Computed properties of Y6Ag4AlGa (C2/m)

Y6Ag4AlGa was derived from Y3Ag2Al (P-3m1; itself a constructed crystal) by replacing 50% of the Al by Ga in an ordered pattern.

How was it computed?
r2SCAN: meta-GGA DFT, gave the structure
HSE06: hybrid DFT, relaxed for itself
PBEsol: plane-wave DFT, relaxed for itself
PET-OMAD-S: machine-learned potential, relaxed for itself

Computing times, on virtual CPUs of a shared AMD EPYC server
Method | k-points | One run
r2SCAN | 7×7×7 | 3.1 min on 2 CPUs
PBEsol | 7×7×7 | 1.9 min on 2 CPUs
r2SCAN (second run) | 7×7×7 | 1.7 min on 2 CPUs
HSE06 | 7×7×7 | 1.9 min on 16 CPUs
HISS | 7×7×7 | 2 min on 16 CPUs
PET-OMAD-S | n/a | under 1 s on 1 CPU
One run is the wall time to compute the 12-atom cell from scratch, at fixed geometry with those k-points, plus any analysis of its bands, orbitals and charges, which differs between methods.

HSE06 tends to make a metal's bands too wide and its moments too large, so a GGA is often nearer to measurement. The density of states is a broadened average over interpolated bands, and can be 20% or more from the value at the Fermi level itself.

Where are the atoms?
data_Y6Ag4AlGa
_symmetry_space_group_name_H-M 'C2/m'
_symmetry_Int_Tables_number 12
_cell_length_a 15.355
_cell_length_b 5.118
_cell_length_c 8.852
_cell_angle_alpha 90
_cell_angle_beta 125.11
_cell_angle_gamma 90
loop_
_atom_site_label
_atom_site_fract_x
_atom_site_fract_y
_atom_site_fract_z
Ga1 0 0 0
Al1 0 0.5 0.5
Y1 0.248 0 0.2437
Y2 0.4156 0 0.0796
Y3 0.0854 0 0.4156
Ag1 0.3365 0 0.663
Ag2 0.1575 0 0.8181

What is known of its stability?
At 0 K, PBEsol finds no imaginary vibration at the zone centre.

What does the calculation predict?
Property | r2SCAN | HSE06 | PBEsol | PET-OMAD-S
Formation energy (eV/atom) | −0.428 | −0.441 | −0.412 | −0.408
Volume per atom (Å³) | 23.71 | 23.99 | 22.90 | 22.87
Bulk modulus (GPa) | 71 | n/a | 74 | 68
Density of states within 0.4 eV of E_F (states/eV per atom) | 0.73 | 0.59 | 0.85 | n/a
Shear modulus (GPa) | 30 | n/a | 30 | 28
Debye temperature from elasticity (K) | 254 | n/a | 254 | 244

It has no band gap in r2SCAN, and the states at the Fermi level are mainly Y d. It has none in HSE06 or HISS either.